Relaxed structures from a DFT study of C on Si's site next to Ge on Si's site in Si3N4 (P63/m)

They can include metastable forms, forms that only their symmetry keeps from distorting, and reference structures, such as a clean host or a free molecule. Many lattices were held, and may come from another functional. Learned potentials proposed many of the starting structures, and made any amorphous part.

A supercell with the defect (1 C, 1 Ge, 48 N and 34 Si atoms), relaxed in r2SCAN:
84
Lattice="3.8027 -6.5865 -5.8122 3.8027 6.5865 -5.8122 7.6055 0 5.8122" pbc="T T T"
N 6.266 -1.946 -9.461
N 6.575 2.169 -9.475
Si 10.035 -1.177 -8.065
Si 5.404 -1.516 -8.005
N 8.978 1.903 -8.038
Si 7.401 2.638 -8.036
N 10.006 -0.213 -6.591
Si 5.15 1.148 -6.554
Si 9.813 1.514 -6.563
N 6.543 2.151 -6.631
Si 7.808 -2.687 -6.544
N 6.233 -1.959 -6.545
N 5.165 -4.61 -5.093
Si 3.584 -3.907 -5.098
N 3.8 -2.192 -5.082
N 8.622 -2.186 -5.09
N 11.418 -2.192 -5.09
Si 5.394 -1.515 -5.089
Si 13.007 -1.505 -5.089
Si 10.027 -1.155 -5.114
N 5.204 0.213 -5.087
N 12.793 0.215 -5.095
N 8.998 1.998 -5.104
Ge 7.309 2.759 -5.094
N 4.98 4.478 -5.089
N 7.453 4.598 -5.085
C 6.208 5.438 -5.087
N 6.167 6.283 -3.805
Si 6.01 -5.133 -3.688
N 3.804 2.228 -3.655
Si 4.068 3.948 -3.652
N 7.59 -4.405 -3.637
N 10.392 -4.396 -3.616
Si 7.806 -2.679 -3.63
N 6.225 -1.964 -3.63
N 2.427 -0.207 -3.575
N 9.991 -0.204 -3.649
Si 5.155 1.147 -3.619
Si 12.769 1.163 -3.643
Si 9.807 1.527 -3.64
N 11.398 2.213 -3.629
N 9.992 4.62 -3.648
N 6.545 2.158 -3.55
Si 11.211 -3.921 -2.166
N 3.806 -2.231 -2.167
N 8.608 -2.159 -2.172
N 11.419 -2.202 -2.186
Si 5.382 -1.526 -2.175
Si 10.03 -1.151 -2.181
N 5.177 0.197 -2.166
N 12.78 0.203 -2.196
N 8.985 1.969 -2.17
Si 7.401 2.67 -2.15
N 4.829 4.406 -2.177
N 7.619 4.383 -2.184
Si 9.204 5.074 -2.173
Si 2.432 -1.183 -2.107
Si 8.973 -5.419 -0.731
N 7.596 -4.374 -0.735
N 10.38 -4.405 -0.729
Si 7.792 -2.653 -0.716
N 6.185 -1.971 -0.703
N 10.017 -0.196 -0.715
Si 5.186 1.166 -0.723
Si 2.206 1.452 -0.682
Si 9.823 1.534 -0.712
N 3.786 2.177 -0.734
N 6.589 2.182 -0.706
N 11.41 2.233 -0.699
Si 11.671 3.954 -0.714
N 10.065 4.642 -0.717
N 2.369 -0.305 -0.559
N 8.609 -2.144 0.733
Si 5.326 -1.458 0.732
N 5.242 0.25 0.734
N 8.979 1.961 0.748
Si 7.399 2.678 0.744
Si 10.03 -1.143 0.754
Si 7.79 -2.654 2.175
Si 5.189 1.172 2.187
Si 9.826 1.52 2.201
N 8.613 -2.154 3.621
N 5.202 0.212 3.632
N 8.982 1.915 3.666

A supercell with the defect (1 C, 1 Ge, 48 N and 34 Si atoms), relaxed in HSE06:
84
Lattice="3.8027 -6.5865 -5.8122 3.8027 6.5865 -5.8122 7.6055 0 5.8122" pbc="T T T"
N 6.266 -1.947 -9.462
N 6.573 2.17 -9.475
Si 10.036 -1.176 -8.067
Si 5.404 -1.517 -8.006
N 8.977 1.9 -8.038
Si 7.4 2.638 -8.036
N 10.007 -0.213 -6.592
Si 5.151 1.149 -6.552
Si 9.812 1.515 -6.562
N 6.543 2.156 -6.627
Si 7.808 -2.689 -6.544
N 6.233 -1.96 -6.546
N 5.164 -4.612 -5.091
Si 3.583 -3.906 -5.098
N 3.801 -2.191 -5.083
N 8.623 -2.188 -5.09
N 11.418 -2.192 -5.091
Si 5.394 -1.516 -5.089
Si 13.007 -1.507 -5.09
Si 10.028 -1.155 -5.115
N 5.205 0.213 -5.085
N 12.793 0.215 -5.093
N 8.996 2 -5.103
Ge 7.309 2.761 -5.094
N 4.984 4.487 -5.089
N 7.447 4.597 -5.087
C 6.204 5.437 -5.087
N 6.168 6.279 -3.811
Si 6.01 -5.136 -3.688
N 9.992 -0.203 -3.651
N 3.805 2.23 -3.656
Si 4.071 3.949 -3.653
N 7.589 -4.407 -3.636
N 10.392 -4.397 -3.617
Si 7.807 -2.682 -3.63
N 6.226 -1.965 -3.631
N 2.428 -0.206 -3.575
Si 5.155 1.148 -3.619
Si 12.768 1.163 -3.642
Si 9.807 1.529 -3.64
N 6.546 2.16 -3.555
N 11.397 2.213 -3.627
N 9.991 4.621 -3.649
Si 11.21 -3.921 -2.167
N 3.807 -2.232 -2.168
N 8.609 -2.16 -2.172
N 11.419 -2.202 -2.188
Si 5.383 -1.527 -2.176
Si 10.031 -1.151 -2.182
N 5.178 0.197 -2.165
N 12.782 0.204 -2.194
N 8.985 1.97 -2.17
Si 7.399 2.67 -2.152
N 4.83 4.406 -2.176
N 7.619 4.383 -2.185
Si 9.205 5.073 -2.173
Si 2.434 -1.183 -2.106
Si 8.971 -5.419 -0.73
N 7.595 -4.373 -0.734
N 10.379 -4.405 -0.731
Si 7.792 -2.653 -0.715
N 6.185 -1.97 -0.704
N 10.017 -0.195 -0.716
Si 5.186 1.165 -0.722
Si 2.205 1.449 -0.681
Si 9.824 1.537 -0.712
N 3.785 2.174 -0.733
N 6.588 2.182 -0.708
N 11.411 2.235 -0.696
Si 11.673 3.956 -0.713
N 10.066 4.641 -0.717
N 2.368 -0.31 -0.553
N 8.61 -2.145 0.733
Si 5.321 -1.459 0.731
N 5.241 0.249 0.734
N 8.98 1.963 0.748
Si 7.398 2.678 0.743
Si 10.031 -1.142 0.754
Si 7.791 -2.654 2.175
Si 5.188 1.171 2.188
Si 9.828 1.522 2.201
N 8.613 -2.153 3.621
N 5.201 0.211 3.633
N 8.983 1.915 3.667

A supercell with the defect (1 C, 1 Ge, 48 N and 34 Si atoms), relaxed in PBEsol:
84
Lattice="3.8027 -6.5865 -5.8122 3.8027 6.5865 -5.8122 7.6055 0 5.8122" pbc="T T T"
N 6.277 -1.954 -9.461
N 6.559 2.166 -9.475
Si 10.045 -1.16 -8.068
Si 5.412 -1.53 -8.006
N 8.969 1.907 -8.041
Si 7.387 2.638 -8.037
N 10.009 -0.198 -6.593
Si 5.14 1.136 -6.553
Si 9.805 1.532 -6.562
N 6.53 2.15 -6.628
Si 7.824 -2.692 -6.545
N 6.244 -1.969 -6.546
N 5.156 -4.6 -5.093
Si 3.569 -3.905 -5.098
N 3.802 -2.192 -5.082
N 8.637 -2.188 -5.091
N 11.417 -2.191 -5.09
Si 5.402 -1.531 -5.089
Si 13.012 -1.52 -5.089
Si 10.035 -1.142 -5.116
N 5.2 0.199 -5.087
N 12.785 0.203 -5.095
N 8.985 2.02 -5.104
Ge 7.29 2.766 -5.094
N 5 4.487 -5.089
N 7.446 4.601 -5.084
C 6.212 5.445 -5.086
N 6.171 6.287 -3.817
Si 6.005 -5.127 -3.69
N 9.993 -0.189 -3.651
N 3.804 2.231 -3.659
Si 4.086 3.948 -3.655
N 7.589 -4.408 -3.636
N 10.377 -4.397 -3.615
Si 7.824 -2.684 -3.63
N 6.237 -1.974 -3.631
N 2.439 -0.193 -3.571
Si 5.144 1.135 -3.621
Si 12.757 1.152 -3.643
Si 9.799 1.545 -3.641
N 6.533 2.156 -3.554
N 11.396 2.215 -3.628
N 9.999 4.608 -3.649
Si 11.196 -3.92 -2.166
N 3.808 -2.233 -2.166
N 8.622 -2.155 -2.172
N 11.42 -2.202 -2.188
Si 5.391 -1.541 -2.176
Si 10.041 -1.137 -2.182
N 5.172 0.183 -2.167
N 12.774 0.191 -2.196
N 8.976 1.981 -2.17
Si 7.384 2.674 -2.151
N 4.844 4.409 -2.177
N 7.619 4.385 -2.183
Si 9.212 5.059 -2.171
Si 2.446 -1.169 -2.101
Si 8.961 -5.431 -0.731
N 7.595 -4.371 -0.734
N 10.364 -4.407 -0.729
Si 7.808 -2.652 -0.714
N 6.193 -1.983 -0.703
N 10.025 -0.181 -0.714
Si 5.177 1.151 -0.723
Si 2.2 1.457 -0.682
Si 9.818 1.55 -0.711
N 3.784 2.173 -0.737
N 6.573 2.181 -0.707
N 11.411 2.236 -0.695
Si 11.689 3.954 -0.711
N 10.076 4.633 -0.716
N 2.375 -0.302 -0.546
N 8.623 -2.137 0.734
Si 5.326 -1.477 0.732
N 5.242 0.235 0.734
N 8.969 1.97 0.749
Si 7.382 2.68 0.744
Si 10.043 -1.128 0.757
Si 7.805 -2.654 2.175
Si 5.181 1.158 2.187
Si 9.822 1.535 2.201
N 8.625 -2.146 3.621
N 5.196 0.198 3.633
N 8.972 1.919 3.668

A supercell with the defect (1 C, 1 Ge, 48 N and 34 Si atoms), relaxed in RPBE:
84
Lattice="3.8027 -6.5865 -5.8122 3.8027 6.5865 -5.8122 7.6055 0 5.8122" pbc="T T T"
N 6.277 -1.949 -9.461
N 6.564 2.162 -9.477
Si 10.042 -1.162 -8.066
Si 5.411 -1.527 -8.006
N 8.969 1.904 -8.04
Si 7.389 2.635 -8.038
N 10.006 -0.2 -6.592
Si 5.141 1.136 -6.554
Si 9.807 1.529 -6.562
N 6.534 2.141 -6.633
Si 7.822 -2.689 -6.545
N 6.244 -1.964 -6.546
N 5.157 -4.602 -5.093
Si 3.572 -3.906 -5.099
N 3.801 -2.192 -5.082
N 8.634 -2.183 -5.09
N 11.418 -2.192 -5.09
Si 5.402 -1.527 -5.089
Si 13.013 -1.517 -5.089
Si 10.034 -1.143 -5.115
N 5.204 0.202 -5.087
N 12.789 0.204 -5.095
N 8.989 2.011 -5.104
Ge 7.292 2.762 -5.094
N 4.993 4.484 -5.089
N 7.451 4.603 -5.084
C 6.209 5.447 -5.086
N 6.166 6.29 -3.81
Si 6.005 -5.127 -3.689
N 9.99 -0.191 -3.651
N 3.803 2.23 -3.657
Si 4.082 3.948 -3.654
N 7.59 -4.407 -3.636
N 10.38 -4.399 -3.615
Si 7.821 -2.681 -3.63
N 6.237 -1.969 -3.63
N 2.434 -0.195 -3.573
Si 5.144 1.135 -3.619
Si 12.76 1.152 -3.644
Si 9.801 1.541 -3.641
N 11.397 2.215 -3.627
N 9.999 4.612 -3.648
N 6.536 2.148 -3.549
Si 11.198 -3.921 -2.166
N 3.807 -2.234 -2.166
N 8.618 -2.151 -2.172
N 11.42 -2.202 -2.187
Si 5.39 -1.539 -2.175
Si 10.039 -1.139 -2.182
N 5.173 0.184 -2.165
N 12.775 0.192 -2.197
N 8.976 1.976 -2.17
N 4.84 4.412 -2.177
N 7.619 4.384 -2.184
Si 9.211 5.061 -2.172
Si 2.443 -1.17 -2.104
Si 7.387 2.671 -2.149
Si 8.964 -5.429 -0.731
N 7.596 -4.371 -0.735
N 10.369 -4.409 -0.73
Si 7.806 -2.651 -0.715
N 6.193 -1.98 -0.703
N 10.021 -0.184 -0.715
Si 5.179 1.153 -0.723
Si 2.2 1.458 -0.683
Si 9.817 1.547 -0.712
N 3.784 2.174 -0.737
N 6.577 2.178 -0.706
N 11.409 2.236 -0.696
Si 11.685 3.955 -0.712
N 10.076 4.638 -0.716
N 2.369 -0.299 -0.552
N 8.619 -2.134 0.733
Si 5.329 -1.473 0.732
N 5.249 0.238 0.734
N 8.968 1.964 0.748
Si 7.384 2.679 0.744
Si 10.04 -1.13 0.756
Si 7.803 -2.652 2.175
Si 5.183 1.16 2.187
Si 9.821 1.532 2.201
N 8.621 -2.143 3.621
N 5.2 0.2 3.632
N 8.971 1.915 3.667
